Relaxed structures: P21/m MoTe2(001) on I4/mmm NbGa3(101)

4 cells of MoTe2(001) on 5 of NbGa3(101), with [110] along [1-3-1]; the film is strained by +2.4% and −1.2% in the plane and −0.7% along its normal. The learned potential PET-MAD placed the film on the substrate, for up to three pairs of terminations. DFT then relaxed up to 6 Å on each side of the interface, with the rest of the substrate held and the rest of the film rigid, and the same atoms of each slab alone.

The interface (60 Ga, 16 Mo, 20 Nb and 32 Te atoms), relaxed in r2SCAN+rVV10:
128
Lattice="5.6684 4.738 0 -7.5579 9.476 0 0 0 40.32" pbc="T T F"
Ga -1.885 3.712 7.293
Ga 1.894 3.712 7.293
Ga -3.774 8.45 7.293
Ga 0.005 8.45 7.293
Ga -1.885 13.188 7.293
Ga 0.001 2.054 7.943
Ga -1.888 6.792 7.943
Ga 1.891 6.792 7.943
Ga -3.778 11.53 7.943
Ga 0.001 11.53 7.943
Nb -3.777 4.943 8.904
Nb 0.002 4.943 8.904
Nb 3.781 4.943 8.904
Nb -5.667 9.681 8.904
Nb -1.888 9.681 8.904
Ga -1.888 2.938 9.834
Ga 1.891 2.938 9.834
Ga -3.778 7.676 9.834
Ga 0.001 7.676 9.834
Ga -1.888 12.414 9.834
Ga 0.002 0.954 10.625
Ga -1.888 5.692 10.625
Ga 1.891 5.692 10.625
Ga -3.777 10.43 10.625
Ga 0.001 10.43 10.625
Ga 0 3.715 11.518
Ga 3.779 3.715 11.518
Ga -5.669 8.453 11.518
Ga -1.89 8.453 11.518
Ga 1.889 8.453 11.518
Nb 1.89 1.724 12.388
Nb -3.779 6.462 12.388
Nb 0 6.462 12.388
Nb 3.779 6.462 12.388
Nb -1.889 11.2 12.388
Ga -1.89 4.47 13.254
Ga 1.89 4.47 13.254
Ga -3.779 9.208 13.254
Ga 0 9.208 13.254
Ga -1.889 13.946 13.254
Ga 0 2.478 14.12
Ga -5.668 7.215 14.12
Ga -1.889 7.215 14.12
Ga 1.89 7.215 14.12
Ga -3.779 11.953 14.12
Ga -3.764 5.23 15.03
Ga -0.02 5.238 15.017
Ga 3.755 5.239 15.001
Ga -5.676 9.969 14.999
Ga -1.87 9.965 15.028
Nb -1.898 3.23 15.835
Nb 1.878 3.228 15.818
Nb -3.761 7.976 15.834
Nb 0.003 7.976 15.839
Nb -1.89 12.706 15.811
Ga -0.031 1.25 16.733
Ga -3.78 10.714 16.728
Ga -1.873 5.997 16.805
Ga 1.841 5.994 16.765
Ga 0.077 10.732 16.776
Ga 3.765 3.974 17.5
Ga -5.666 8.703 17.532
Ga -0.002 3.951 17.558
Ga 1.9 8.636 17.622
Ga -1.863 8.655 17.631
Ga 1.857 1.857 18.534
Ga -1.859 11.342 18.463
Ga 3.676 6.592 18.613
Ga -0.005 6.615 18.789
Ga -3.682 6.655 18.753
Nb 1.901 4.585 19.242
Nb -3.808 9.448 19.226
Nb -1.939 14.162 19.174
Nb -1.848 4.631 19.285
Nb 0.083 9.497 19.262
Ga -3.737 12.201 19.87
Ga -0.056 2.666 19.976
Ga -5.741 7.61 19.979
Ga 1.877 7.479 20.238
Ga -1.831 7.742 20.198
Te 1.955 3.594 22.06
Te -1.466 4.606 22.095
Te 0.794 10.281 22.074
Te -2.33 11.544 22.145
Te 4.839 5.662 22.448
Te -5.092 9.257 22.603
Te 1.418 6.95 22.863
Te -1.97 7.939 22.875
Mo 3.847 3.382 24.006
Mo 0.463 4.605 24.037
Mo -2.991 5.688 24.031
Mo 1.259 1.873 24.081
Mo -1.853 2.908 24.138
Mo -0.437 11.676 24.066
Mo 0.116 8.95 24.299
Mo -2.959 10.098 24.279
Te 2.757 5.424 25.547
Te -7.198 9.043 25.513
Te -0.703 6.553 25.636
Te -3.96 7.76 25.635
Te -0.097 3.027 26.135
Te 2.183 8.814 26.077
Te -4.455 11.346 26.106
Te -1.136 10.232 26.272
Te 4.427 5.14 29.156
Te 1.121 6.324 29.156
Te -2.186 7.509 29.156
Te -5.492 8.693 29.156
Te 1.609 2.802 29.76
Te -1.698 3.986 29.76
Te 0.664 9.909 29.76
Te -2.643 11.093 29.76
Mo 2.552 5.104 31.097
Mo -0.754 6.289 31.097
Mo -4.061 7.473 31.097
Mo -1.699 13.396 31.097
Mo -0.594 1.911 31.294
Mo 1.768 7.833 31.294
Mo -1.538 9.018 31.294
Mo -4.845 10.202 31.294
Te 0.354 4.221 32.661
Te -2.953 5.405 32.661
Te -0.591 11.328 32.661
Te -3.898 12.512 32.661
Te 3.198 6.608 33.236
Te -0.109 7.792 33.236
Te -3.415 8.977 33.236
Te -6.722 10.161 33.236

The strained slab of P21/m MoTe2(001) alone (16 Mo and 32 Te atoms), relaxed in r2SCAN+rVV10:
48
Lattice="5.6684 4.738 0 -7.5579 9.476 0 0 0 24" pbc="T T F"
Te 2.012 3.532 6.449
Te -1.294 4.716 6.449
Te -4.601 5.901 6.449
Te -2.239 11.823 6.449
Te -0.846 1.14 7.037
Te 1.516 7.062 7.037
Te -1.791 8.247 7.037
Te -5.097 9.431 7.037
Mo 3.876 3.557 8.386
Mo 0.57 4.742 8.386
Mo -2.737 5.926 8.386
Mo -0.375 11.848 8.386
Mo 1.38 2.01 8.595
Mo -1.927 3.195 8.595
Mo 0.435 9.117 8.595
Mo -2.871 10.302 8.595
Te 2.793 5.609 9.919
Te -0.514 6.794 9.919
Te -3.82 7.978 9.919
Te -7.127 9.163 9.919
Te -0.058 3.231 10.532
Te -3.364 4.416 10.532
Te -1.003 10.338 10.532
Te -4.309 11.523 10.532
Te 4.602 5.487 13.396
Te 1.296 6.672 13.396
Te -2.011 7.856 13.396
Te -5.317 9.041 13.396
Te 1.783 3.149 14
Te -1.523 4.334 14
Te 0.839 10.256 14
Te -2.468 11.441 14
Mo 2.727 5.452 15.337
Mo -0.579 6.636 15.337
Mo -3.886 7.821 15.337
Mo -1.524 13.743 15.337
Mo -0.419 2.258 15.534
Mo 1.943 8.181 15.534
Mo -1.363 9.365 15.534
Mo -4.67 10.55 15.534
Te 3.835 3.384 16.901
Te 0.528 4.568 16.901
Te -2.778 5.753 16.901
Te -0.416 11.675 16.901
Te 1.011 1.033 17.476
Te 3.373 6.955 17.476
Te 0.066 8.14 17.476
Te -3.241 9.325 17.476

The interface (60 Ga, 16 Mo, 20 Nb and 32 Te atoms), relaxed in r2SCAN+rVV10:
128
Lattice="5.6684 4.738 0 -7.5579 9.476 0 0 0 40.32" pbc="T T F"
Ga -1.885 3.712 7.296
Ga 1.894 3.712 7.296
Ga -3.774 8.45 7.296
Ga 0.005 8.45 7.296
Ga -1.885 13.188 7.296
Ga 0.001 2.054 7.945
Ga -1.888 6.792 7.945
Ga 1.891 6.792 7.945
Ga -3.778 11.53 7.945
Ga 0.001 11.53 7.945
Nb -3.777 4.943 8.906
Nb 0.002 4.943 8.906
Nb 3.781 4.943 8.906
Nb -5.667 9.681 8.906
Nb -1.888 9.681 8.906
Ga -1.888 2.938 9.836
Ga 1.891 2.938 9.836
Ga -3.778 7.676 9.836
Ga 0.001 7.676 9.836
Ga -1.888 12.414 9.836
Ga 0.002 0.954 10.627
Ga -1.888 5.692 10.627
Ga 1.891 5.692 10.627
Ga -3.777 10.43 10.627
Ga 0.001 10.43 10.627
Ga 0 3.715 11.521
Ga 3.779 3.715 11.521
Ga -5.669 8.453 11.521
Ga -1.89 8.453 11.521
Ga 1.889 8.453 11.521
Nb 1.89 1.724 12.391
Nb -3.779 6.462 12.391
Nb 0 6.462 12.391
Nb 3.779 6.462 12.391
Nb -1.889 11.2 12.391
Ga -1.89 4.47 13.257
Ga 1.89 4.47 13.257
Ga -3.779 9.208 13.257
Ga 0 9.208 13.257
Ga -1.889 13.946 13.257
Ga 0 2.478 14.123
Ga -5.668 7.215 14.123
Ga -1.889 7.215 14.123
Ga 1.89 7.215 14.123
Ga -3.779 11.953 14.123
Ga -3.787 5.231 15.003
Ga 0.02 5.227 15.03
Ga 3.793 5.23 15.032
Ga -5.689 9.975 15.019
Ga -1.913 9.976 15.003
Nb -1.872 3.238 15.837
Nb 1.892 3.237 15.842
Nb -3.79 7.965 15.821
Nb 0 7.967 15.814
Nb -1.898 12.705 15.837
Ga -1.89 5.976 16.731
Ga -0.031 10.725 16.737
Ga 0.015 1.257 16.807
Ga 1.967 5.993 16.779
Ga -3.827 10.731 16.767
Ga -1.903 8.715 17.501
Ga 1.89 8.702 17.537
Ga 0.027 3.916 17.634
Ga 3.789 3.897 17.624
Ga -5.67 8.688 17.559
Ga -3.811 6.594 18.533
Ga 0.031 6.603 18.466
Ga -1.994 11.33 18.618
Ga 1.883 1.874 18.787
Ga 3.875 6.653 18.756
Nb -1.918 4.709 19.228
Nb -3.767 9.321 19.244
Nb -0.052 9.425 19.18
Nb 1.973 4.757 19.266
Nb -1.848 14.104 19.285
Ga -1.85 7.463 19.871
Ga -5.721 7.401 19.977
Ga 1.817 7.611 19.985
Ga 0.059 2.998 20.199
Ga -3.796 12.214 20.241
Te 2.688 5.529 22.081
Te -0.435 6.776 22.133
Te -3.711 8.313 22.07
Te -7.137 9.325 22.094
Te -0.826 10.372 22.434
Te -3.202 4.497 22.605
Te -0.079 3.176 22.875
Te -4.253 11.668 22.863
Mo 4.574 5.663 24.037
Mo -1.798 8.089 24.007
Mo -5.219 9.323 24.039
Mo -4.427 6.591 24.075
Mo 1.442 6.921 24.07
Mo -1.853 12.354 24.128
Mo 2.003 4.191 24.295
Mo -1.063 5.335 24.272
Te 0.357 9.026 25.521
Te -2.912 10.132 25.543
Te 1.189 1.801 25.642
Te -2.07 3.007 25.632
Te 4.07 4.038 26.072
Te -2.575 6.574 26.094
Te -5.777 7.737 26.13
Te 0.745 5.457 26.271
Te -0.573 1.935 29.119
Te 1.789 7.858 29.119
Te -1.518 9.042 29.119
Te -4.824 10.227 29.119
Te 2.269 4.325 29.724
Te -1.037 5.51 29.724
Te -4.344 6.694 29.724
Te -1.982 12.617 29.724
Mo 3.219 6.634 31.058
Mo -0.088 7.819 31.058
Mo -3.394 9.003 31.058
Mo -6.701 10.188 31.058
Mo 0.078 3.442 31.26
Mo -3.229 4.626 31.26
Mo -0.867 10.549 31.26
Mo -4.173 11.733 31.26
Te 4.33 4.559 32.623
Te 1.023 5.744 32.623
Te -2.284 6.928 32.623
Te -5.59 8.113 32.623
Te 1.506 2.208 33.201
Te -1.801 3.393 33.201
Te 0.561 9.315 33.201
Te -2.746 10.5 33.201

The strained slab of P21/m MoTe2(001) alone (16 Mo and 32 Te atoms), relaxed in r2SCAN+rVV10:
48
Lattice="5.6684 4.738 0 -7.5579 9.476 0 0 0 24" pbc="T T F"
Te 2.916 5.706 6.453
Te -0.391 6.891 6.453
Te -3.698 8.075 6.453
Te -7.004 9.26 6.453
Te 0.053 3.299 7.037
Te -3.253 4.484 7.037
Te -0.891 10.406 7.037
Te -4.198 11.59 7.037
Mo 4.777 5.722 8.395
Mo 1.47 6.907 8.395
Mo -1.837 8.091 8.395
Mo -5.143 9.276 8.395
Mo 2.28 4.175 8.589
Mo -1.026 5.359 8.589
Mo -4.333 6.544 8.589
Mo -1.971 12.466 8.589
Te 1.335 1.86 9.926
Te -1.972 3.045 9.926
Te 0.39 8.967 9.926
Te -2.916 10.152 9.926
Te 4.14 4.185 10.532
Te 0.833 5.369 10.532
Te -2.473 6.554 10.532
Te -5.78 7.738 10.532
Te -0.509 1.943 13.394
Te 1.853 7.866 13.394
Te -1.454 9.05 13.394
Te -4.76 10.235 13.394
Te 2.333 4.334 13.999
Te -0.973 5.518 13.999
Te -4.28 6.703 13.999
Te -1.918 12.625 13.999
Mo 3.283 6.642 15.333
Mo -0.024 7.827 15.333
Mo -3.33 9.011 15.333
Mo -6.637 10.196 15.333
Mo 0.142 3.45 15.534
Mo -3.164 4.635 15.534
Mo -0.803 10.557 15.534
Mo -4.109 11.742 15.534
Te 4.394 4.567 16.897
Te 1.087 5.752 16.897
Te -2.219 6.936 16.897
Te -5.526 8.121 16.897
Te 1.57 2.216 17.475
Te -1.737 3.401 17.475
Te 0.625 9.323 17.475
Te -2.682 10.508 17.475

The interface (60 Ga, 16 Mo, 20 Nb and 32 Te atoms), relaxed in r2SCAN+rVV10:
128
Lattice="5.6684 4.738 0 -7.5579 9.476 0 0 0 40.32" pbc="T T F"
Ga 0.001 0.601 7.022
Ga -1.889 5.34 7.022
Ga 1.89 5.34 7.022
Ga -3.778 10.077 7.022
Ga 0.001 10.077 7.022
Nb 0.002 3.519 7.961
Nb 3.78 3.519 7.961
Nb -5.667 8.257 7.961
Nb -1.888 8.257 7.961
Nb 1.891 8.257 7.961
Ga 1.892 1.581 8.52
Ga -3.776 6.319 8.52
Ga 0.003 6.319 8.52
Ga 3.782 6.319 8.52
Ga -1.887 11.057 8.52
Ga -1.887 4.323 9.616
Ga 1.892 4.323 9.616
Ga -3.776 9.061 9.616
Ga 0.003 9.061 9.616
Ga -1.887 13.799 9.616
Ga 0 2.233 10.443
Ga -1.889 6.971 10.443
Ga 1.89 6.971 10.443
Ga -3.779 11.709 10.443
Ga 0 11.709 10.443
Nb -3.779 4.956 11.382
Nb 0 4.956 11.382
Nb 3.779 4.956 11.382
Nb -5.669 9.694 11.382
Nb -1.89 9.694 11.382
Ga -1.89 2.963 12.206
Ga 1.89 2.963 12.206
Ga -3.779 7.701 12.206
Ga 0 7.701 12.206
Ga -1.889 12.439 12.206
Ga 0 0.97 13.073
Ga -1.889 5.708 13.073
Ga 1.89 5.708 13.073
Ga -3.779 10.446 13.073
Ga 0 10.446 13.073
Ga 0 3.716 13.939
Ga 3.779 3.716 13.939
Ga -5.668 8.454 13.939
Ga -1.889 8.454 13.939
Ga 1.89 8.454 13.939
Nb 1.893 1.721 14.793
Nb -3.78 6.457 14.815
Nb -0.001 6.46 14.803
Nb 3.782 6.452 14.804
Nb -1.878 11.202 14.802
Ga 1.893 4.447 15.665
Ga -1.926 4.461 15.693
Ga -3.76 9.193 15.682
Ga 0.01 9.211 15.695
Ga -1.868 13.919 15.688
Ga 0 2.434 16.547
Ga 1.883 7.212 16.543
Ga -3.762 11.931 16.548
Ga -5.66 7.171 16.592
Ga -1.886 7.19 16.564
Ga -0.014 5.162 17.367
Ga 3.793 5.192 17.375
Ga -5.654 9.934 17.385
Ga -1.91 9.894 17.448
Ga -3.827 5.176 17.595
Nb 1.879 3.184 18.235
Nb -1.911 3.185 18.253
Nb 0.019 7.902 18.292
Nb -3.766 7.986 18.268
Nb -1.877 12.7 18.304
Ga -1.917 5.919 19.094
Ga 1.769 5.868 19.081
Ga -3.66 10.818 19.142
Ga 0.082 1.321 19.214
Ga -0.117 10.683 19.204
Ga -0.119 3.987 20.025
Ga 3.789 4.584 19.988
Ga -5.487 9.217 20.062
Ga -1.827 8.345 20.178
Ga 1.917 8.096 20.365
Te -4.459 5.879 22.173
Te -2.006 11.877 22.314
Te 2.38 3.535 22.364
Te -0.834 4.868 22.52
Te -0.511 1.177 22.933
Te -1.647 8.275 22.864
Te -4.914 9.451 22.914
Te 1.948 7.179 22.973
Mo -2.715 6.013 24.18
Mo -0.142 11.87 24.224
Mo 4.243 3.584 24.329
Mo 1.144 4.749 24.345
Mo 0.505 9.182 24.34
Mo -2.668 10.353 24.437
Mo 1.701 2.036 24.515
Mo -1.399 3.214 24.49
Te -0.331 6.776 25.667
Te -3.599 7.988 25.795
Te 3.205 5.693 25.901
Te -6.813 9.178 25.87
Te -3.168 4.383 26.227
Te -0.783 10.335 26.369
Te 0.346 3.318 26.494
Te -4.005 11.529 26.455
Te 4.864 5.361 29.42
Te 1.557 6.545 29.42
Te -1.749 7.73 29.42
Te -5.056 8.914 29.42
Te 2.045 3.023 30.024
Te -1.262 4.207 30.024
Te 1.1 10.13 30.024
Te -2.206 11.314 30.024
Mo 2.989 5.325 31.36
Mo -0.318 6.51 31.36
Mo -3.624 7.694 31.36
Mo -6.931 8.879 31.36
Mo -0.157 2.132 31.557
Mo 2.205 8.054 31.557
Mo -1.102 9.239 31.557
Mo -4.408 10.423 31.557
Te 0.79 4.442 32.925
Te -2.517 5.626 32.925
Te -0.155 11.549 32.925
Te -3.461 12.733 32.925
Te 3.634 6.829 33.5
Te 0.328 8.013 33.5
Te -2.979 9.198 33.5
Te -6.285 10.382 33.5
